Relaxed structures: P41212 SiO2(100) on F-43m SiGe(110)

2 cells of SiO2(100) on 3 of SiGe(110), with [001] along [1-1-2]; the film is strained by −1.2% and −3.3% in the plane and +0.1% along its normal. The learned potential PET-MAD placed the film on the substrate, for up to three pairs of terminations. DFT then relaxed up to 6 Å on each side of the interface, with the rest of the substrate held and the rest of the film rigid, and the same atoms of each slab alone.

The interface (36 Ge, 6 H, 64 O and 68 Si atoms), relaxed in r2SCAN+rVV10:
174
Lattice="3.9106 5.5305 0 -7.8213 5.5305 0 0 0 57.6" pbc="T T F"
H 0.014 0.519 7.325
H -1.949 3.64 7.295
H 1.962 3.64 7.295
H -3.897 6.05 7.325
H 0.014 6.05 7.325
H -1.949 9.171 7.295
Si 0.007 1.399 8.532
Ge -1.948 2.748 8.547
Si -3.903 6.929 8.532
Si 0.007 6.929 8.532
Ge -5.858 8.278 8.547
Ge -1.948 8.278 8.547
Si -5.86 4.153 10.467
Si -1.95 4.153 10.467
Si 1.961 4.153 10.467
Ge -7.814 5.533 10.467
Ge -3.903 5.533 10.467
Ge 0.007 5.533 10.467
Si 0.003 1.384 12.42
Ge -1.952 2.767 12.422
Si -3.908 6.914 12.42
Si 0.003 6.914 12.42
Ge -5.862 8.297 12.422
Ge -1.952 8.297 12.422
Ge 0 0 14.376
Si -5.866 4.148 14.376
Si -1.955 4.148 14.376
Si 1.955 4.148 14.376
Ge -3.911 5.53 14.376
Ge 0 5.531 14.376
Si 0 1.383 16.331
Ge -1.955 2.765 16.331
Ge 1.955 2.765 16.331
Si -3.911 6.913 16.331
Si 0 6.913 16.331
Ge -1.955 8.296 16.331
Ge 0 0 18.287
Si -5.866 4.148 18.287
Si -1.955 4.148 18.287
Si 1.955 4.148 18.287
Ge -3.911 5.53 18.287
Ge 0 5.531 18.287
Si 0 1.383 20.242
Ge -1.955 2.765 20.242
Ge 1.955 2.765 20.242
Si -3.911 6.913 20.242
Si 0 6.913 20.242
Ge -1.955 8.296 20.242
Ge 0 0 22.197
Si -5.866 4.148 22.197
Si -1.955 4.148 22.197
Si 1.955 4.148 22.197
Ge -3.911 5.53 22.197
Ge 0 5.531 22.197
Si 0 1.383 24.152
Ge -1.955 2.765 24.152
Ge 1.955 2.765 24.152
Si -3.911 6.913 24.152
Si 0 6.913 24.152
Ge -1.955 8.296 24.152
Si -1.95 4.12 26.128
Ge -3.938 5.476 26.078
Ge 0.019 5.482 26.063
Si -2.009 9.682 26.073
Ge 0 0.067 26.156
Si 1.994 4.143 26.182
Ge -1.974 8.121 27.856
Si -0.029 6.79 28.019
Si 0.088 1.493 28.135
Ge -2.017 2.707 28.072
Si -4.006 6.872 28.053
Ge 1.989 2.933 28.313
Ge -3.93 5.084 29.621
Si -2.086 9.403 29.81
Ge -7.592 5.609 30.048
Si -1.839 4.114 30.067
Si 1.897 4.642 30.204
Ge -0.16 5.869 30.194
O -2.234 8.414 31.149
O 1.823 4.418 31.87
Si -2.338 3.028 32.108
O -1.592 1.588 32.286
Si -6.66 5.897 32.311
O -5.381 4.898 32.537
O 0.023 8.278 32.515
Si -1.492 8.797 32.559
Si 2.327 5.595 32.88
O -6.199 7.279 33.006
O -1.848 4.196 33.142
O -3.948 10.784 33.204
O -2.208 8.231 33.878
O 1.513 5.618 34.249
Si -2.192 4.758 34.618
Si -6.112 7.601 34.595
O -3.268 5.964 34.662
O 0.595 3.199 34.899
O -4.638 8.177 34.931
Si -3.146 7.551 35.008
Si 0.629 4.763 35.273
O -0.851 5.377 35.264
O -2.672 3.495 35.494
O -6.428 6.296 35.495
O -2.596 7.778 36.515
O 1.232 4.911 36.744
Si -2.586 3.01 37.023
Si -6.497 5.776 37.023
O -1.546 1.797 37.221
O -5.456 4.562 37.221
O -0.13 7.948 37.391
O -4.04 10.713 37.391
Si 2.289 5.757 37.586
Si -1.622 8.523 37.586
O -2.177 4.248 37.97
O -6.087 7.013 37.97
O 1.837 5.554 39.118
O -2.074 8.319 39.118
Si -2.14 4.739 39.504
Si -6.05 7.504 39.504
O 0.73 3.186 39.704
O -3.18 5.952 39.704
O -0.685 5.332 39.871
O -4.596 8.097 39.871
Si 0.806 4.757 40.067
Si -3.105 7.522 40.067
O -2.55 3.501 40.451
O -6.46 6.266 40.451
O 1.259 4.958 41.6
O -2.652 7.723 41.6
Si -2.586 3.01 41.984
Si -6.497 5.776 41.984
O -1.546 1.797 42.182
O -5.456 4.562 42.182
O -0.13 7.948 42.352
O -4.04 10.713 42.352
Si 2.289 5.757 42.547
Si -1.622 8.523 42.547
O -2.177 4.248 42.931
O -6.087 7.013 42.931
O 1.837 5.554 44.079
O -2.074 8.319 44.079
Si -2.14 4.739 44.465
Si -6.05 7.504 44.465
O 0.73 3.186 44.665
O -3.18 5.952 44.665
O -0.685 5.332 44.832
O -4.596 8.097 44.832
Si 0.806 4.757 45.028
Si -3.105 7.522 45.028
O -2.55 3.501 45.412
O -6.46 6.266 45.412
O 1.265 4.971 46.568
O -2.645 7.736 46.568
Si -2.557 3.044 46.96
Si -6.467 5.809 46.96
O -1.514 1.82 47.149
O -5.424 4.585 47.149
O -0.104 7.949 47.317
O -4.015 10.714 47.317
Si 2.331 5.783 47.48
Si -1.579 8.548 47.48
O -2.136 4.317 47.848
O -6.046 7.082 47.848
O 1.74 5.527 48.995
O -2.171 8.292 48.995
Si 0.516 4.65 49.445
Si -3.394 7.415 49.445
Si -2.335 4.507 49.496
Si -6.245 7.272 49.496
O 0.612 3.108 49.602
O -3.299 5.874 49.602
O -0.848 5.298 49.84
O -4.758 8.063 49.84
O -2.771 3.269 50.266
O -6.682 6.034 50.266

The strained slab of P41212 SiO2(100) alone (64 O and 32 Si atoms), relaxed in r2SCAN+rVV10:
96
Lattice="3.9106 5.5305 0 -7.8213 5.5305 0 0 0 32" pbc="T T F"
O 1.053 4.665 6.865
O -2.857 7.433 6.867
O -1.567 1.622 7.22
O -5.477 4.389 7.223
O -0.198 7.816 7.431
O -4.108 10.583 7.436
Si -2.626 2.712 7.555
Si -6.536 5.479 7.557
Si 2.107 5.495 7.583
Si -1.803 8.261 7.584
O -2.206 4.147 8.028
O -6.114 6.914 8.029
O 1.906 5.613 9.237
O -2.001 8.374 9.236
Si -2.14 4.778 9.543
Si -6.049 7.545 9.544
O 0.715 3.201 9.726
O -3.197 5.966 9.726
O -0.683 5.366 9.87
O -4.592 8.132 9.871
Si 0.815 4.784 10.082
Si -3.095 7.548 10.083
O -2.542 3.5 10.457
O -6.452 6.266 10.457
O 1.215 4.943 11.643
O -2.695 7.707 11.643
Si -2.599 2.997 11.995
Si -6.51 5.763 11.995
O -1.559 1.784 12.193
O -5.469 4.549 12.193
O -0.143 7.935 12.363
O -4.054 10.7 12.363
Si 2.275 5.744 12.558
Si -1.635 8.51 12.558
O -2.19 4.235 12.942
O -6.101 7 12.942
O 1.824 5.541 14.09
O -2.087 8.306 14.09
Si -2.153 4.726 14.475
Si -6.064 7.491 14.475
O 0.717 3.173 14.675
O -3.194 5.939 14.675
O -0.699 5.319 14.843
O -4.609 8.084 14.843
Si 0.793 4.744 15.039
Si -3.118 7.509 15.039
O -2.563 3.487 15.422
O -6.474 6.253 15.422
O 1.245 4.945 16.571
O -2.665 7.71 16.571
Si -2.599 2.997 16.956
Si -6.51 5.763 16.956
O -1.559 1.784 17.154
O -5.469 4.549 17.154
O -0.143 7.935 17.323
O -4.054 10.7 17.323
Si 2.275 5.744 17.519
Si -1.635 8.51 17.519
O -2.19 4.235 17.903
O -6.101 7 17.903
O 1.824 5.541 19.051
O -2.087 8.306 19.051
Si -2.153 4.726 19.436
Si -6.064 7.491 19.436
O 0.717 3.173 19.636
O -3.194 5.939 19.636
O -0.699 5.319 19.804
O -4.609 8.084 19.804
Si 0.793 4.744 20
Si -3.118 7.509 20
O -2.563 3.487 20.383
O -6.474 6.253 20.383
O 1.252 4.958 21.539
O -2.659 7.723 21.539
Si -2.57 3.031 21.931
Si -6.481 5.796 21.931
O -1.527 1.807 22.12
O -5.437 4.572 22.12
O -0.117 7.936 22.288
O -4.028 10.701 22.288
Si 2.318 5.77 22.452
Si -1.593 8.535 22.452
O -2.149 4.304 22.819
O -6.06 7.069 22.819
O 1.727 5.514 23.966
O -2.184 8.279 23.966
Si 0.503 4.637 24.417
Si -3.408 7.402 24.417
Si -2.348 4.494 24.468
Si -6.259 7.259 24.468
O 0.599 3.095 24.574
O -3.312 5.861 24.574
O -0.861 5.285 24.811
O -4.771 8.05 24.811
O -2.784 3.256 25.237
O -6.695 6.021 25.237

The interface (36 Ge, 6 H, 64 O and 68 Si atoms), relaxed in r2SCAN+rVV10:
174
Lattice="3.9106 5.5305 0 -7.8213 5.5305 0 0 0 57.6" pbc="T T F"
H 0.014 0.519 6.638
H -1.949 3.64 6.609
H 1.962 3.64 6.609
H -3.897 6.05 6.638
H 0.014 6.05 6.638
H -1.949 9.171 6.609
Si 0.007 1.399 7.846
Si -3.903 6.929 7.846
Si 0.007 6.929 7.846
Ge -1.948 2.748 7.861
Ge -5.858 8.278 7.861
Ge -1.948 8.278 7.861
Si -5.86 4.153 9.78
Si -1.95 4.153 9.78
Si 1.961 4.153 9.78
Ge -7.814 5.533 9.781
Ge -3.903 5.533 9.781
Ge 0.007 5.533 9.781
Si 0.003 1.384 11.734
Ge -1.952 2.767 11.736
Si -3.908 6.914 11.734
Si 0.003 6.914 11.734
Ge -5.862 8.297 11.736
Ge -1.952 8.297 11.736
Ge 0 0 13.689
Si -5.866 4.148 13.689
Si -1.955 4.148 13.689
Si 1.955 4.148 13.689
Ge -3.911 5.53 13.689
Ge 0 5.531 13.689
Si 0 1.383 15.645
Ge -1.955 2.765 15.645
Ge 1.955 2.765 15.645
Si -3.911 6.913 15.645
Si 0 6.913 15.645
Ge -1.955 8.296 15.645
Ge 0 0 17.6
Si -5.866 4.148 17.6
Si -1.955 4.148 17.6
Si 1.955 4.148 17.6
Ge -3.911 5.53 17.6
Ge 0 5.531 17.6
Si 0 1.383 19.555
Ge -1.955 2.765 19.555
Ge 1.955 2.765 19.555
Si -3.911 6.913 19.555
Si 0 6.913 19.555
Ge -1.955 8.296 19.555
Ge 0 0 21.511
Si -5.866 4.148 21.511
Si -1.955 4.148 21.511
Si 1.955 4.148 21.511
Ge -3.911 5.53 21.511
Ge 0 5.531 21.511
Si 0 1.383 23.466
Ge -1.955 2.765 23.466
Ge 1.955 2.765 23.466
Si -3.911 6.913 23.466
Si 0 6.913 23.466
Ge -1.955 8.296 23.466
Si -5.83 4.179 25.348
Si -1.98 4.145 25.428
Ge -3.895 5.57 25.426
Ge -3.922 11.029 25.368
Si 1.941 4.115 25.497
Ge -0.008 5.531 25.515
Si -0.03 1.375 27.272
Ge -1.928 8.371 27.284
Ge -2.006 2.727 27.401
Si -3.827 6.936 27.39
Ge -5.854 8.224 27.494
Si -0.049 6.852 27.573
Si -2.136 4.477 29.005
Si -5.665 4.43 29.058
Ge 3.813 5.444 29.122
Si 2.004 3.912 29.623
Ge -3.88 5.975 29.61
Ge -0.046 5.325 29.697
O -1.448 8.785 30.183
O -0.553 1.304 30.255
Si -1.254 1.244 31.689
O 1.122 7.321 31.82
Si -1.727 8.84 31.76
Si -0.211 6.371 31.933
Si -4.87 9.274 31.907
O -3.253 9.275 31.96
O 2.537 5.265 32.274
O -1.471 7.338 32.281
O -4.627 4.382 32.434
O -0.323 2.148 32.639
O -0.231 5.389 33.232
O -5.293 8.363 33.178
Si -4.019 4.689 33.901
O -2.486 4.179 34
Si -0.099 1.938 34.213
O -4 6.281 34.216
Si -0.997 4.652 34.457
O -6.584 6.631 34.542
Si -5.15 7.383 34.457
O -1.345 1.138 34.833
O -0.05 3.407 34.864
O -5.044 3.928 34.893
O -1.174 5.431 35.856
O -4.947 8.111 35.882
Si 2.187 6.55 36.381
Si -1.724 9.315 36.381
O 0.696 7.126 36.58
O -3.215 9.891 36.58
O 2.113 4.981 36.749
O -1.798 7.746 36.749
Si -0.759 6.531 36.944
Si -4.669 9.296 36.944
O -0.693 1.818 37.329
O -4.604 4.583 37.329
O -0.799 6.037 38.477
O -4.71 8.802 38.477
Si -0.243 2.016 38.862
Si -4.154 4.781 38.862
O -2.663 4.204 39.062
O -6.574 6.97 39.062
O -0.168 3.585 39.229
O -4.079 6.35 39.229
Si -1.207 4.799 39.425
Si -5.118 7.565 39.425
O -1.274 1.217 39.809
O -5.184 3.982 39.809
O -1.169 5.293 40.958
O -5.08 8.058 40.958
Si 2.187 6.55 41.342
Si -1.724 9.315 41.342
O 0.696 7.126 41.541
O -3.215 9.891 41.541
O 2.113 4.981 41.71
O -1.798 7.746 41.71
Si -0.759 6.531 41.905
Si -4.669 9.296 41.905
O -0.693 1.818 42.29
O -4.604 4.583 42.29
O -0.799 6.037 43.438
O -4.71 8.802 43.438
Si -0.243 2.016 43.823
Si -4.154 4.781 43.823
O -2.663 4.204 44.023
O -6.574 6.97 44.023
O -0.168 3.585 44.19
O -4.079 6.35 44.19
Si -1.207 4.799 44.386
Si -5.118 7.565 44.386
O -1.274 1.217 44.77
O -5.184 3.982 44.77
O -1.213 5.279 45.934
O -5.123 8.044 45.934
Si 2.071 6.519 46.246
Si -1.84 9.284 46.246
O 0.612 7.166 46.377
O -3.299 9.931 46.377
O 2.003 4.957 46.615
O -1.908 7.722 46.615
Si -0.81 6.549 46.858
Si -4.721 9.315 46.858
O -0.862 1.757 47.307
O -4.772 4.522 47.307
Si 0.129 2.318 48.378
Si -3.782 5.084 48.378
O -0.766 6.136 48.392
O -4.677 8.901 48.392
O -2.522 4.239 48.724
O -6.432 7.005 48.724
O -0.046 3.728 48.977
O -3.957 6.494 48.977
Si -1.116 4.938 49.483
Si -5.027 7.704 49.483
O -1.232 5.21 50.966
O -5.143 7.975 50.966

The strained slab of P41212 SiO2(100) alone (64 O and 32 Si atoms), relaxed in r2SCAN+rVV10:
96
Lattice="3.9106 5.5305 0 -7.8213 5.5305 0 0 0 34.56" pbc="T T F"
O -1.201 0.984 6.743
O -5.05 3.773 6.736
Si 2.33 6.636 8.195
Si -1.575 9.402 8.175
O -3.106 10 8.597
O 0.814 7.232 8.66
O -1.784 7.886 9.03
O 2.141 5.128 9.06
Si -0.58 6.929 9.241
Si -4.475 9.696 9.232
O -0.614 1.908 9.283
O -4.543 4.671 9.294
O -0.781 5.779 10.284
O -4.652 8.541 10.278
Si -0.187 1.961 10.806
Si -4.105 4.719 10.811
O -6.535 6.838 11.036
O -2.636 4.059 11.051
O -0.078 3.493 11.332
O -3.987 6.251 11.337
Si -1.181 4.655 11.39
Si -5.079 7.424 11.384
O -1.249 1.156 11.734
O -5.171 3.913 11.731
O -1.165 5.303 12.858
O -5.068 8.068 12.855
Si 2.191 6.536 13.266
Si -1.719 9.301 13.266
O 0.7 7.112 13.464
O -3.21 9.877 13.464
O 2.117 4.967 13.634
O -1.794 7.732 13.634
Si -0.754 6.517 13.829
Si -4.665 9.282 13.829
O -0.689 1.804 14.213
O -4.599 4.569 14.213
O -0.795 6.023 15.361
O -4.706 8.788 15.361
Si -0.239 2.002 15.747
Si -4.149 4.767 15.747
O -2.659 4.19 15.946
O -6.569 6.955 15.946
O -0.164 3.571 16.114
O -4.074 6.336 16.114
Si -1.203 4.785 16.31
Si -5.114 7.55 16.31
O -1.269 1.203 16.693
O -5.18 3.968 16.693
O -1.165 5.279 17.843
O -5.075 8.044 17.843
Si 2.191 6.536 18.227
Si -1.719 9.301 18.227
O 0.7 7.112 18.425
O -3.21 9.877 18.425
O 2.117 4.967 18.595
O -1.794 7.732 18.595
Si -0.754 6.517 18.79
Si -4.665 9.282 18.79
O -0.689 1.804 19.174
O -4.599 4.569 19.174
O -0.795 6.023 20.322
O -4.706 8.788 20.322
Si -0.239 2.002 20.708
Si -4.149 4.767 20.708
O -2.659 4.19 20.907
O -6.569 6.955 20.907
O -0.164 3.571 21.075
O -4.074 6.336 21.075
Si -1.203 4.785 21.271
Si -5.114 7.55 21.271
O -1.269 1.203 21.654
O -5.18 3.968 21.654
O -1.208 5.265 22.818
O -5.119 8.03 22.818
Si 2.075 6.505 23.13
Si -1.835 9.27 23.13
O 0.616 7.152 23.261
O -3.295 9.917 23.261
O 2.007 4.943 23.499
O -1.904 7.708 23.499
Si -0.806 6.535 23.742
Si -4.716 9.3 23.742
O -0.857 1.743 24.192
O -4.768 4.508 24.192
Si 0.133 2.304 25.262
Si -3.777 5.069 25.262
O -0.762 6.122 25.277
O -4.672 8.887 25.277
O -2.518 4.225 25.608
O -6.428 6.99 25.608
O -0.042 3.714 25.861
O -3.953 6.48 25.861
Si -1.112 4.924 26.368
Si -5.023 7.69 26.368
O -1.228 5.195 27.85
O -5.138 7.961 27.85
